Relaxed structures: Cmce BaSiN2(010) on I-42m Zr3GeO8(101)

2 cells of BaSiN2(010) on 3 of Zr3GeO8(101), with [10-1] along [1-3-1]; the film is strained by +3.5% and −0.8% in the plane and −0.6% along its normal. The learned potential PET-MAD placed the film on the substrate, for up to three pairs of terminations. DFT then relaxed up to 6 Å on each side of the interface, with the rest of the substrate held and the rest of the film rigid, and the same atoms of each slab alone.

The interface (32 Ba, 12 Ge, 64 N, 96 O, 32 Si and 36 Zr atoms), relaxed in r2SCAN+rVV10:
272
Lattice="7.5133 5.7962 0 -7.5133 5.7962 0 0 0 53.76" pbc="T T F"
O 1.464 1.524 6.762
O -1.04 7.32 6.762
O 3.969 7.32 6.762
O -4.061 4.842 7.095
O 0.948 4.842 7.095
O 5.957 4.842 7.095
Zr 0.291 3.009 7.426
Zr -2.214 8.805 7.426
Zr 2.795 8.805 7.426
O -1.32 4.409 8.098
O 3.689 4.409 8.098
Zr -5.052 6.253 8.128
Zr -0.043 6.253 8.128
Zr 4.965 6.253 8.128
O 1.185 10.205 8.098
O -0.934 1.756 8.592
O -3.439 7.552 8.592
O 1.57 7.552 8.592
O -3.574 2.845 9.053
O 1.434 2.845 9.053
O -1.07 8.641 9.053
Ge -2.403 4.138 9.452
Ge 2.606 4.138 9.452
Ge 0.102 9.935 9.452
O -3.531 5.363 10.009
O 1.478 5.363 10.009
O 6.487 5.363 10.009
O -5.987 6.179 10.019
O -0.978 6.179 10.019
O 4.031 6.179 10.019
Zr -0.011 1.646 10.531
Zr -2.515 7.442 10.531
Zr 2.494 7.442 10.531
O -1.388 3.606 10.783
O 3.621 3.606 10.783
O 1.116 9.402 10.783
O -4.046 3.163 11.559
O 0.963 3.163 11.559
O -1.542 8.959 11.559
Zr -4.994 5.104 11.687
Zr 0.015 5.104 11.687
Zr 5.024 5.104 11.687
O -1.521 1.228 11.838
O -4.026 7.024 11.838
O 0.983 7.024 11.838
O -6.444 6.565 12.563
O -1.435 6.565 12.563
O 3.573 6.565 12.563
Zr -2.504 2.743 12.803
Zr 2.504 2.743 12.803
Zr 0 8.539 12.803
O -0.986 4.027 13.28
O 4.023 4.027 13.28
O 1.519 9.823 13.28
O -3.573 4.875 13.373
O 1.435 4.875 13.373
O -1.069 10.671 13.373
Ge 0 0.386 13.932
Ge -2.504 6.182 13.932
Ge 2.504 6.182 13.932
O -1.069 1.692 14.491
O -3.573 7.489 14.491
O 1.435 7.489 14.491
O 1.519 2.541 14.584
O -0.985 8.337 14.584
O 4.023 8.337 14.584
Zr 0 3.825 15.061
Zr -2.504 9.621 15.061
Zr 2.504 9.621 15.061
O -6.444 5.799 15.301
O -1.435 5.799 15.301
O 3.573 5.799 15.301
O -4.023 5.339 16.02
O 0.986 5.339 16.02
O 5.994 5.339 16.02
Zr -5.009 7.264 16.191
Zr 0 7.264 16.191
Zr 5.009 7.264 16.191
O -1.519 3.392 16.361
O 3.49 3.392 16.361
O 0.985 9.188 16.361
O 1.069 2.933 17.08
O -1.435 8.729 17.08
O 3.573 8.729 17.08
Zr -2.504 4.907 17.32
Zr 2.504 4.907 17.32
Zr 0 10.703 17.32
O -5.994 6.191 17.797
O -0.986 6.191 17.797
O 4.023 6.191 17.797
O -1.069 1.243 17.89
O -3.573 7.039 17.89
O 1.435 7.039 17.89
Ge 0 2.55 18.449
Ge -2.504 8.346 18.449
Ge 2.504 8.346 18.449
O -1.072 3.843 18.989
O 3.951 3.854 19.034
O 1.446 9.638 19.036
O 1.524 4.74 19.145
O -0.982 10.507 19.146
O -3.454 4.789 19.161
Zr 0.016 6.011 19.53
Zr -5.063 6.04 19.581
Zr 4.951 6.017 19.628
O 1.205 2.18 19.675
O 3.74 8.007 19.67
O -1.424 7.892 19.799
O -1.423 1.675 20.585
O 1.054 7.427 20.575
O -3.981 7.492 20.611
Zr -2.482 3.564 20.685
Zr 2.523 3.687 20.699
Zr 0.044 9.388 20.78
O -1.31 5.412 20.942
O -6.507 5.555 20.934
O 3.447 5.637 20.928
O 6.107 5.021 21.726
O -3.685 5.052 21.741
Zr -2.381 6.925 21.701
Zr -0.087 1.135 22.012
O 1.22 5.058 21.988
O 1.499 2.436 22.109
Zr 2.227 7.046 22.211
O 1.606 9.232 22.238
O -0.907 8.136 22.287
O 4.041 8.141 22.251
O 3.813 3.533 22.472
O -1.069 3.248 22.664
Ge -4.833 4.596 23.004
Ge 5.054 4.691 23.114
Ge 0.187 4.403 23.281
O -5.596 6.094 23.57
Zr 2.711 2.196 23.652
O -2.95 7.095 23.74
O -0.979 0.959 23.782
O 4.029 6.055 23.752
O -0.922 5.575 23.934
O 1.151 7.307 23.941
Zr -2.54 2.195 23.991
O -3.981 3.819 24.332
O 1.328 3.575 24.37
Zr -0.825 7.576 24.406
O -1.712 9.584 24.4
Ba -3.093 5.438 26.239
Ba 1.778 8.561 26.32
Ba 4.515 5.311 26.393
Ba 1.483 2.606 26.721
N -0.705 7.013 26.658
N -3.166 2.504 26.897
N -5.715 5.526 27.044
N 1.811 5.498 26.961
N -3.248 8.347 26.966
N -0.787 4.084 27.13
N -0.726 1.121 27.246
N -0.653 9.796 27.24
Si 0.134 5.535 27.415
Si -1.556 8.374 27.5
Si -1.552 2.582 27.578
Si 0.144 11.275 27.618
Si -5.275 5.483 28.734
Si 2.192 5.502 28.665
Si -3.661 8.337 28.708
Si 3.853 8.34 28.686
N -4.471 3.998 29.151
N 3.001 4.009 29.195
N 0.5 5.614 29.195
N 3.06 6.904 29.22
N -1.981 8.258 29.23
N -2.027 2.597 29.299
N -4.481 6.926 29.291
N -6.922 5.48 29.375
Ba -2.096 5.43 29.981
Ba 5.428 5.467 29.972
Ba 0.663 8.398 29.982
Ba 0.625 2.542 30.064
Ba -3.106 2.553 31.932
Ba -5.867 5.468 31.931
Ba 1.647 5.468 31.931
Ba -3.106 8.349 31.932
N 1.749 2.554 32.621
N -3.208 5.466 32.623
N 4.305 5.466 32.623
N 1.749 8.35 32.621
N -0.727 1.111 32.725
N -0.732 4.009 32.727
N -0.727 6.907 32.725
N -0.732 9.805 32.727
Si 0.086 2.562 33.237
Si -1.545 5.46 33.239
Si 5.968 5.46 33.239
Si 0.086 8.358 33.237
Si 2.212 2.562 34.34
Si -3.671 5.463 34.341
Si 3.842 5.463 34.341
Si 2.212 8.358 34.34
N -4.489 4.013 34.849
N 3.025 4.013 34.849
N -4.484 6.912 34.857
N 3.03 6.912 34.857
N 0.548 2.565 34.955
N -2.009 5.456 34.957
N 5.505 5.456 34.957
N 0.548 8.361 34.955
Ba -2.109 2.579 35.647
Ba -6.863 5.451 35.646
Ba 0.651 5.451 35.646
Ba -2.109 8.375 35.647
Ba 1.647 2.57 37.583
Ba -3.106 5.451 37.583
Ba 4.407 5.451 37.583
Ba 1.647 8.366 37.583
N -3.208 2.568 38.275
N -5.764 5.452 38.272
N 1.749 5.452 38.272
N -3.208 8.364 38.275
N -0.732 1.111 38.379
N -0.727 4.009 38.377
N -0.732 6.907 38.379
N -0.727 9.805 38.377
Si -1.545 2.562 38.891
Si 0.086 5.46 38.889
Si -1.545 8.358 38.891
Si 0.086 11.256 38.889
Si -5.302 5.46 39.992
Si 2.212 5.46 39.992
Si -3.671 8.361 39.992
Si 3.842 8.361 39.992
N -4.484 4.014 40.509
N 3.03 4.014 40.509
N -4.489 6.911 40.501
N 3.025 6.911 40.501
N -2.009 2.558 40.609
N -6.965 5.463 40.607
N 0.549 5.463 40.607
N -2.009 8.354 40.609
Ba 0.651 2.553 41.298
Ba -2.109 5.477 41.299
Ba 5.404 5.477 41.299
Ba 0.651 8.349 41.298
Ba -3.131 2.57 43.236
Ba -5.85 5.459 43.235
Ba 1.663 5.459 43.235
Ba -3.131 8.366 43.236
N 1.732 2.567 43.933
N -3.2 5.466 43.934
N 4.313 5.466 43.934
N 1.732 8.363 43.933
N -0.731 1.114 43.999
N -0.736 4.013 44.004
N -0.731 6.91 43.999
N -0.736 9.809 44.004
Si 0.07 2.565 44.523
Si -1.539 5.464 44.524
Si 5.974 5.464 44.524
Si 0.07 8.361 44.523
Si 2.166 2.565 45.675
Si -3.635 5.464 45.675
Si 3.878 5.464 45.675
Si 2.166 8.361 45.675
N -4.489 4.013 46.115
N 3.024 4.013 46.115
N -4.492 6.911 46.118
N 3.021 6.911 46.118
N 0.489 2.564 46.249
N 0.489 8.36 46.249
N -1.957 5.465 46.251
N 5.556 5.464 46.251
Ba -2.236 2.563 46.902
Ba -6.751 5.463 46.894
Ba 0.763 5.463 46.894
Ba -2.236 8.36 46.902

The strained slab of Cmce BaSiN2(010) alone (32 Ba, 64 N and 32 Si atoms), relaxed in r2SCAN+rVV10:
128
Lattice="7.5133 5.7962 0 -7.5133 5.7962 0 0 0 33.6" pbc="T T F"
Ba 1.531 2.555 6.578
Ba -3.004 5.453 6.58
Ba 4.509 5.453 6.58
Ba 1.531 8.351 6.578
N -3.261 2.554 7.159
N -5.727 5.454 7.159
N 1.786 5.454 7.159
N -3.261 8.351 7.159
N -0.737 1.106 7.303
N -0.737 4.004 7.304
N -0.737 6.902 7.303
N -0.737 9.8 7.304
Si -1.589 2.555 7.739
Si 0.115 5.454 7.739
Si -1.589 8.351 7.739
Si 0.115 11.25 7.739
Si -5.304 5.453 8.887
Si 2.209 5.453 8.887
Si -3.684 8.351 8.887
Si 3.83 8.351 8.887
N -4.494 4.004 9.399
N 3.019 4.004 9.399
N -4.493 6.902 9.402
N 3.02 6.902 9.402
N -2.027 2.555 9.48
N -6.961 5.453 9.48
N 0.552 5.453 9.48
N -2.027 8.351 9.48
Ba 0.625 2.558 10.19
Ba -2.1 5.449 10.191
Ba 5.413 5.449 10.191
Ba 0.625 8.354 10.19
Ba -3.117 2.547 12.117
Ba -5.877 5.462 12.116
Ba 1.636 5.462 12.116
Ba -3.117 8.343 12.117
N 1.738 2.548 12.806
N -3.219 5.459 12.808
N 4.295 5.459 12.808
N 1.738 8.344 12.806
N -0.737 1.105 12.91
N -0.743 4.003 12.912
N -0.737 6.901 12.91
N -0.743 9.799 12.912
Si 0.076 2.555 13.422
Si -1.556 5.454 13.424
Si 5.957 5.454 13.424
Si 0.076 8.351 13.422
Si 2.201 2.556 14.525
Si -3.682 5.457 14.526
Si 3.832 5.457 14.526
Si 2.201 8.352 14.525
N -4.499 4.006 15.034
N 3.014 4.006 15.034
N -4.494 6.906 15.042
N 3.019 6.906 15.042
N 0.538 2.559 15.14
N -2.019 5.45 15.142
N 5.494 5.45 15.142
N 0.538 8.355 15.14
Ba -2.119 2.572 15.832
Ba -6.873 5.444 15.831
Ba 0.64 5.444 15.831
Ba -2.119 8.368 15.832
Ba 1.636 2.563 17.767
Ba -3.117 5.445 17.768
Ba 4.396 5.445 17.768
Ba 1.636 8.36 17.767
N -3.219 2.561 18.46
N -5.775 5.446 18.457
N 1.738 5.446 18.457
N -3.219 8.357 18.46
N -0.743 1.105 18.564
N -0.737 4.003 18.562
N -0.743 6.901 18.564
N -0.737 9.799 18.562
Si -1.556 2.556 19.076
Si 0.076 5.454 19.074
Si -1.556 8.352 19.076
Si 0.076 11.25 19.074
Si -5.312 5.454 20.177
Si 2.201 5.454 20.177
Si -3.682 8.355 20.177
Si 3.832 8.355 20.177
N -4.494 4.008 20.694
N 3.019 4.008 20.694
N -4.499 6.904 20.686
N 3.014 6.904 20.686
N -2.019 2.552 20.794
N -6.976 5.457 20.792
N 0.538 5.457 20.792
N -2.019 8.348 20.794
Ba 0.64 2.546 21.483
Ba -2.119 5.47 21.484
Ba 5.394 5.47 21.484
Ba 0.64 8.343 21.483
Ba -3.142 2.564 23.421
Ba -5.861 5.452 23.42
Ba 1.653 5.452 23.42
Ba -3.142 8.36 23.421
N 1.722 2.56 24.118
N -3.211 5.46 24.119
N 4.302 5.46 24.119
N 1.722 8.357 24.118
N -0.741 1.108 24.184
N -0.747 4.007 24.189
N -0.741 6.904 24.184
N -0.747 9.803 24.189
Si 0.059 2.559 24.708
Si -1.55 5.458 24.709
Si 5.963 5.458 24.709
Si 0.059 8.355 24.708
Si 2.155 2.558 25.86
Si -3.646 5.458 25.86
Si 3.868 5.458 25.86
Si 2.155 8.355 25.86
N -4.5 4.007 26.3
N 3.013 4.007 26.3
N -4.503 6.905 26.303
N 3.01 6.905 26.303
N 0.478 2.558 26.434
N -1.968 5.458 26.436
N 5.545 5.458 26.436
N 0.478 8.354 26.434
Ba -2.247 2.557 27.087
Ba -6.761 5.457 27.079
Ba 0.752 5.457 27.079
Ba -2.247 8.353 27.087

The interface (32 Ba, 12 Ge, 64 N, 96 O, 32 Si and 36 Zr atoms), relaxed in r2SCAN+rVV10:
272
Lattice="7.5133 5.7962 0 -7.5133 5.7962 0 0 0 53.76" pbc="T T F"
O -1.5 4.927 6.576
O 3.509 4.927 6.576
O 1.005 10.723 6.576
O -0.959 1.69 7.133
O -3.464 7.486 7.133
O 1.545 7.486 7.133
Zr -5.177 6.453 7.163
Zr -0.169 6.453 7.163
Zr 4.84 6.453 7.163
O -3.405 2.637 7.347
O 1.604 2.637 7.347
O -0.9 8.433 7.347
Ge -2.491 4.108 7.78
Ge 2.518 4.108 7.78
Ge 0.013 9.904 7.78
O -3.854 5.179 8.294
O 1.154 5.179 8.294
O 6.163 5.179 8.294
Zr -0.112 1.923 8.914
O -6.137 6.301 8.85
O -1.129 6.301 8.85
O 3.88 6.301 8.85
Zr -2.617 7.719 8.914
Zr 2.392 7.719 8.914
O -1.425 3.72 9.184
O 3.584 3.72 9.184
O 1.079 9.516 9.184
O -4.02 3.226 10.073
O 0.989 3.226 10.073
O -1.515 9.022 10.073
O -1.448 1.243 10.317
Zr -5.019 5.121 10.295
Zr -0.01 5.121 10.295
Zr 4.998 5.121 10.295
O -3.952 7.04 10.317
O 1.056 7.04 10.317
O -6.288 6.58 11.304
O -1.28 6.58 11.304
O 3.729 6.58 11.304
Zr -2.538 2.7 11.382
Zr 2.47 2.7 11.382
Zr -0.034 8.496 11.382
O -0.986 4.027 11.859
O 4.023 4.027 11.859
O 1.519 9.823 11.859
O -3.573 4.875 11.951
O 1.435 4.875 11.951
O -1.069 10.671 11.951
Ge 0 0.386 12.511
Ge -2.504 6.182 12.511
Ge 2.504 6.182 12.511
O -1.069 1.692 13.07
O -3.573 7.489 13.07
O 1.435 7.489 13.07
O 1.519 2.541 13.162
O -0.985 8.337 13.162
O 4.023 8.337 13.162
Zr 0 3.825 13.64
Zr -2.504 9.621 13.64
Zr 2.504 9.621 13.64
O -6.444 5.799 13.88
O -1.435 5.799 13.88
O 3.573 5.799 13.88
O -4.023 5.339 14.599
O 0.986 5.339 14.599
O 5.994 5.339 14.599
Zr -5.009 7.264 14.769
Zr 0 7.264 14.769
Zr 5.009 7.264 14.769
O -1.519 3.392 14.94
O 3.49 3.392 14.94
O 0.985 9.188 14.94
O 1.069 2.933 15.659
O -1.435 8.729 15.659
O 3.573 8.729 15.659
Zr -2.504 4.907 15.899
Zr 2.504 4.907 15.899
Zr 0 10.703 15.899
O -5.994 6.191 16.376
O -0.986 6.191 16.376
O 4.023 6.191 16.376
O -1.069 1.243 16.469
O -3.573 7.039 16.469
O 1.435 7.039 16.469
Ge 0 2.55 17.028
Ge -2.504 8.346 17.028
Ge 2.504 8.346 17.028
O -1.069 3.857 17.587
O 3.94 3.857 17.587
O 1.435 9.653 17.587
O -3.49 4.705 17.68
O 1.519 4.705 17.68
O -0.986 10.501 17.68
Zr -5.009 5.989 18.157
Zr 0 5.989 18.157
Zr 5.009 5.989 18.157
O 1.069 2.167 18.397
O -1.435 7.963 18.397
O 3.573 7.963 18.397
O -1.52 1.722 19.128
O -4.028 7.486 19.142
O 0.999 7.477 19.122
Zr -2.491 3.647 19.279
Zr 2.519 3.629 19.299
Zr 0.002 9.399 19.263
O -6.563 5.556 19.371
O -1.529 5.582 19.446
O 3.468 5.564 19.412
O -3.893 5.114 20.195
O 1.11 5.14 20.249
O 6.105 5.094 20.168
Zr 0.02 1.287 20.379
Zr 2.485 7.048 20.483
Zr -2.547 7.061 20.513
O 1.518 2.569 20.947
O 3.986 3.335 20.948
O -0.974 8.316 20.914
O 4.02 8.361 20.927
O 1.483 9.123 20.94
O -1.042 3.436 21.033
Ge -4.903 4.55 21.523
Ge 5.059 4.613 21.503
Ge 0.064 4.7 21.611
O -6.068 5.878 21.823
O 3.858 5.844 21.928
O -1.119 5.955 22.062
O -0.968 1.135 22.237
O -3.479 7.002 22.48
O 1.603 6.953 22.47
Zr -2.447 2.582 22.718
Zr 2.393 2.515 22.844
Zr -0.036 8.223 22.762
O -3.813 4.339 22.874
O 1.182 4.354 22.936
O -1.379 10.074 22.856
Zr -7.275 5.652 23.377
Zr 2.862 5.758 23.714
O 0.988 9.664 23.682
O 3.509 3.878 23.837
Zr -2.357 5.82 23.81
O -1.596 3.985 23.932
O 1.293 1.417 24.099
O 4.147 7.278 24.092
O -1.058 7.326 24.237
Ba -2.569 9.122 26.147
Ba -2.647 3.142 26.344
Ba 0.231 6.287 26.433
Ba 0.346 0.558 26.574
N -2.456 6.131 26.774
N 2.57 4.813 26.905
N 0.092 3.283 26.95
N 5.116 6.174 26.968
N 0.057 9.152 26.961
N -4.956 4.775 27.088
N 2.557 7.649 27.118
N -4.849 7.712 27.118
Si 1.765 3.354 27.465
Si -4.086 6.202 27.466
Si 3.434 6.202 27.501
Si 1.72 9.126 27.512
Si -0.323 3.296 28.648
Si -1.978 6.159 28.604
Si 5.531 6.164 28.69
Si -0.364 9.105 28.658
N -1.181 4.726 29.132
N -1.149 7.601 29.074
N -1.116 1.818 29.176
N 1.343 3.379 29.235
N -3.607 6.183 29.19
N 3.86 6.17 29.251
N 1.295 9.104 29.275
N -1.175 10.527 29.252
Ba 3.969 3.249 29.913
Ba -3.558 3.274 29.929
Ba -6.259 6.161 29.987
Ba 1.225 6.196 29.959
Ba 0.232 3.278 31.876
Ba -2.529 6.16 31.877
Ba 4.985 6.16 31.877
Ba 0.232 9.075 31.876
N 0.129 0.365 32.566
N -2.427 3.276 32.568
N 0.129 6.161 32.566
N -2.427 9.072 32.568
N -4.908 4.718 32.67
N 2.605 4.718 32.67
N -4.903 7.616 32.672
N 2.611 7.616 32.672
Si -4.09 3.271 33.184
Si 3.424 3.271 33.184
Si -5.721 6.168 33.182
Si 1.792 6.168 33.182
Si -0.333 0.373 34.286
Si -1.964 3.273 34.286
Si -0.333 6.169 34.286
Si -1.964 9.07 34.286
N -1.147 1.823 34.794
N -1.151 4.723 34.802
N -1.147 7.619 34.794
N -1.151 10.519 34.802
N -3.627 3.267 34.902
N 3.887 3.267 34.902
N -6.184 6.172 34.901
N 1.33 6.172 34.901
Ba 1.228 3.261 35.591
Ba -3.526 6.185 35.592
Ba 3.987 6.185 35.592
Ba 1.228 9.057 35.591
Ba 0.232 0.38 37.528
Ba -2.529 3.261 37.529
Ba 0.232 6.176 37.528
Ba -2.529 9.058 37.529
N 0.129 3.263 38.218
N -2.427 6.174 38.22
N 5.086 6.174 38.22
N 0.129 9.059 38.218
N -4.903 4.718 38.324
N 2.611 4.718 38.324
N -4.908 7.616 38.322
N 2.605 7.616 38.322
Si 1.792 3.27 38.834
Si -4.09 6.169 38.836
Si 3.424 6.169 38.836
Si 1.792 9.066 38.834
Si -0.333 3.271 39.937
Si -1.964 6.171 39.938
Si 5.549 6.171 39.938
Si -0.333 9.067 39.937
N -1.147 4.721 40.446
N -1.147 10.517 40.446
N -1.151 1.825 40.454
N -1.151 7.621 40.454
N 1.33 3.274 40.552
N -3.627 6.165 40.554
N 3.887 6.165 40.554
N 1.33 9.07 40.552
Ba -3.526 3.287 41.244
Ba 3.987 3.287 41.244
Ba -6.286 6.159 41.243
Ba 1.228 6.159 41.243
Ba 0.215 3.269 43.18
Ba -2.504 6.176 43.181
Ba 5.009 6.176 43.181
Ba 0.215 9.065 43.18
N 0.146 0.377 43.878
N -2.434 3.276 43.879
N -4.905 4.721 43.944
N 2.609 4.721 43.944
N 0.146 6.173 43.878
N -4.899 7.62 43.949
N 2.615 7.62 43.949
N -2.435 9.072 43.879
Si -4.096 3.275 44.469
Si 3.418 3.275 44.469
Si -5.705 6.172 44.469
Si 1.808 6.172 44.469
Si -0.288 0.375 45.62
Si -2 3.275 45.62
Si -0.288 6.171 45.62
Si -2 9.071 45.62
N -1.146 1.823 46.06
N -1.143 4.722 46.063
N -1.146 7.62 46.06
N -1.143 10.518 46.063
N -3.678 3.275 46.196
N 3.835 3.275 46.196
N -6.124 6.17 46.194
N 1.39 6.17 46.194
Ba 1.116 3.273 46.839
Ba -3.399 6.17 46.847
Ba 4.115 6.17 46.847
Ba 1.116 9.07 46.839

The interface (32 Ba, 12 Ge, 64 N, 96 O, 32 Si and 36 Zr atoms), relaxed in r2SCAN+rVV10:
272
Lattice="7.5133 5.7962 0 -7.5133 5.7962 0 0 0 56" pbc="T T F"
O 1.061 2.664 7.454
O -1.444 8.46 7.454
O 3.565 8.46 7.454
Ge -2.949 3.693 8.392
Ge 2.06 3.693 8.392
Ge -0.445 9.489 8.392
O -3.428 5.371 8.577
O 1.581 5.371 8.577
O 6.59 5.371 8.577
O -5.923 6.124 8.66
O -0.914 6.124 8.66
O 4.095 6.124 8.66
Zr 0.092 1.469 8.994
O -1.339 3.428 9.014
O 3.669 3.428 9.014
Zr -2.413 7.265 8.994
Zr 2.596 7.265 8.994
O 1.165 9.224 9.014
O -3.894 3.191 9.963
O 1.115 3.191 9.963
O -1.39 8.987 9.963
Zr -5.028 5.171 10.123
Zr -0.019 5.171 10.123
Zr 4.989 5.171 10.123
O -1.487 1.213 10.42
O -3.991 7.009 10.42
O 1.017 7.009 10.42
O -6.466 6.597 11.096
O -1.457 6.597 11.096
O 3.552 6.597 11.096
Zr -2.447 2.693 11.393
Zr 2.562 2.693 11.393
Zr 0.057 8.489 11.393
O -0.946 4.005 11.738
O 4.063 4.005 11.738
O 1.558 9.801 11.738
O -3.559 4.852 11.937
O 1.45 4.852 11.937
O -1.055 10.649 11.937
Ge -0.013 0.372 12.456
Ge -2.518 6.168 12.456
Ge 2.491 6.168 12.456
O -1.069 1.692 13.021
O -3.573 7.489 13.021
O 1.435 7.489 13.021
O 1.519 2.541 13.114
O -0.985 8.337 13.114
O 4.023 8.337 13.114
Zr 0 3.825 13.591
Zr -2.504 9.621 13.591
Zr 2.504 9.621 13.591
O -6.444 5.799 13.831
O -1.435 5.799 13.831
O 3.573 5.799 13.831
O -4.023 5.339 14.55
O 0.986 5.339 14.55
O 5.994 5.339 14.55
Zr -5.009 7.264 14.72
Zr 0 7.264 14.72
Zr 5.009 7.264 14.72
O -1.519 3.392 14.891
O 3.49 3.392 14.891
O 0.985 9.188 14.891
O 1.069 2.933 15.61
O -1.435 8.729 15.61
O 3.573 8.729 15.61
Zr -2.504 4.907 15.85
Zr 2.504 4.907 15.85
Zr 0 10.703 15.85
O -5.994 6.191 16.327
O -0.986 6.191 16.327
O 4.023 6.191 16.327
O -1.069 1.243 16.42
O -3.573 7.039 16.42
O 1.435 7.039 16.42
Ge 0 2.55 16.979
Ge -2.504 8.346 16.979
Ge 2.504 8.346 16.979
O -1.069 3.857 17.538
O 3.94 3.857 17.538
O 1.435 9.653 17.538
O -3.49 4.705 17.631
O 1.519 4.705 17.631
O -0.986 10.501 17.631
Zr -5.009 5.989 18.108
Zr 0 5.989 18.108
Zr 5.009 5.989 18.108
O 1.069 2.167 18.348
O -1.435 7.963 18.348
O 3.573 7.963 18.348
O -1.519 1.707 19.067
O -4.023 7.503 19.067
O 0.986 7.504 19.067
Zr -2.504 3.632 19.237
Zr 2.504 3.632 19.237
Zr 0 9.428 19.237
O -6.528 5.556 19.408
O -1.519 5.556 19.408
O 3.49 5.556 19.408
O 1.057 5.102 20.076
O 6.05 5.101 20.084
O -3.921 5.162 20.197
Zr 0.003 1.273 20.339
Zr -2.546 7.047 20.446
Zr 2.596 7.101 20.415
O 1.505 2.546 20.828
O -1.015 8.367 20.774
O 3.927 3.348 20.917
O 4.089 8.361 20.901
O 1.448 9.231 20.944
O -1.08 3.469 21.054
Ge 4.897 4.753 21.378
Ge -5.041 4.769 21.506
Ge -0.01 4.831 21.451
O 3.713 5.886 21.95
O -6.136 6.069 22.014
O -1.121 6.093 21.965
O -1.106 1.07 22.074
O 1.471 6.913 22.192
O -3.524 7.021 22.428
Zr -0.013 8.197 22.486
Zr 2.37 2.502 22.674
O 1.106 4.313 22.727
O -1.499 10.056 22.702
Zr -2.244 2.653 22.844
O -3.937 4.349 22.858
O 0.912 9.793 23.585
Zr -0.178 0.158 23.672
O 3.473 3.953 23.771
Zr 2.324 5.846 23.812
O 3.735 7.649 23.85
O -1.11 7.586 24.026
O -1.477 4.258 24.103
Zr -2.774 5.927 24.095
O 1.286 1.726 24.211
O -1.217 1.72 24.488
Zr -2.265 9.18 24.507
Zr 2.507 9.102 24.55
O 1.53 7.404 24.968
O 1.376 4.786 25.239
O -1.128 10.648 25.219
Zr 0.085 3.272 25.283
O -3.198 7.526 25.284
O -3.876 4.703 25.405
Ba 0.085 6.443 27.064
N -0.181 3.211 27.267
Ba 7.134 5.943 27.52
Ba -3.158 3.42 27.672
Ba -3.303 8.865 27.665
N -3.02 6.135 28.303
N 4.535 6.07 28.291
N -0.519 8.964 28.302
N 1.981 1.778 28.374
N 1.968 4.733 28.378
N 2.076 7.627 28.443
Si 1.112 3.257 28.542
N -5.559 4.684 28.471
Si -4.704 6.135 28.837
Si 2.865 6.126 28.823
Si 1.148 9.019 28.878
Si 4.916 6.039 29.988
Si -2.614 6.157 29.977
Si -0.969 8.976 30.008
Si -1.062 3.197 30.208
N 0.591 3.24 30.266
N -1.785 1.729 30.474
N -1.872 4.625 30.454
N 5.743 4.632 30.55
N 3.273 6.093 30.598
N -4.267 6.15 30.604
N -1.795 7.556 30.577
N 0.685 8.986 30.622
Ba 0.608 6.117 31.143
Ba 3.305 3.197 31.223
Ba -6.884 6.046 31.222
Ba 3.267 8.965 31.279
Ba -0.419 3.193 33.206
Ba -3.179 6.075 33.207
Ba 4.334 6.075 33.207
Ba -0.419 8.99 33.206
N -3.078 3.191 33.899
N -0.521 6.076 33.896
N 6.992 6.076 33.896
N -3.078 8.988 33.899
N 1.96 1.735 34.003
N -5.559 4.633 34.001
N 1.954 4.633 34.001
N 1.96 7.531 34.003
Si 2.773 3.186 34.514
Si -6.372 6.083 34.513
Si 1.141 6.083 34.513
Si 2.773 8.982 34.514
Si -2.615 3.189 35.616
Si -0.984 6.084 35.616
Si 6.529 6.084 35.616
Si -2.615 8.985 35.616
N -1.797 1.738 36.124
N -1.802 4.638 36.133
N 5.711 4.638 36.133
N -1.797 7.534 36.124
N 3.236 3.182 36.233
N -6.834 6.087 36.231
N 0.679 6.087 36.231
N 3.236 8.978 36.233
Ba 0.577 3.176 36.922
Ba -4.177 6.1 36.923
Ba 3.336 6.1 36.923
Ba 0.577 8.973 36.922
Ba -3.179 3.177 38.859
Ba -0.419 6.092 38.858
Ba 7.094 6.092 38.858
Ba -3.179 8.973 38.859
N -0.521 3.178 39.548
N -0.521 8.974 39.548
N -3.078 6.089 39.55
N 4.436 6.089 39.55
N 1.954 1.735 39.653
N -5.553 4.633 39.654
N 1.96 4.633 39.654
N 1.954 7.531 39.653
Si 1.141 3.185 40.164
Si -4.74 6.084 40.166
Si 2.773 6.084 40.166
Si 1.141 8.982 40.164
Si -0.984 3.186 41.268
Si -2.615 6.087 41.268
Si 4.899 6.087 41.268
Si -0.984 8.982 41.268
N -1.802 1.74 41.784
N -1.797 4.636 41.776
N 5.716 4.636 41.776
N -1.802 7.536 41.784
N 0.679 3.189 41.883
N -4.277 6.08 41.885
N 3.236 6.08 41.885
N 0.679 8.985 41.883
Ba 3.336 3.202 42.575
Ba -6.936 6.074 42.573
Ba 0.577 6.074 42.573
Ba 3.336 8.998 42.575
Ba -0.436 3.184 44.51
Ba -3.155 6.092 44.512
Ba 4.359 6.092 44.512
Ba -0.436 8.98 44.51
N -3.085 3.192 45.209
N -0.505 6.088 45.208
N 7.009 6.088 45.208
N -3.085 8.988 45.209
N 1.964 1.739 45.279
N -5.555 4.636 45.275
N 1.958 4.636 45.275
N 1.964 7.535 45.279
Si 2.767 3.19 45.8
Si -6.356 6.087 45.799
Si 1.158 6.087 45.799
Si 2.767 8.986 45.8
Si -2.651 3.19 46.951
Si -0.939 6.087 46.95
Si 6.575 6.086 46.95
Si -2.651 8.986 46.951
N -1.796 1.739 47.391
N -1.793 4.637 47.394
N 5.72 4.637 47.394
N -1.796 7.535 47.391
N 3.185 3.19 47.527
N -6.774 6.086 47.525
N 0.739 6.086 47.525
N 3.185 8.986 47.527
Ba 0.465 3.189 48.17
Ba -4.049 6.085 48.177
Ba 3.464 6.085 48.177
Ba 0.465 8.985 48.17
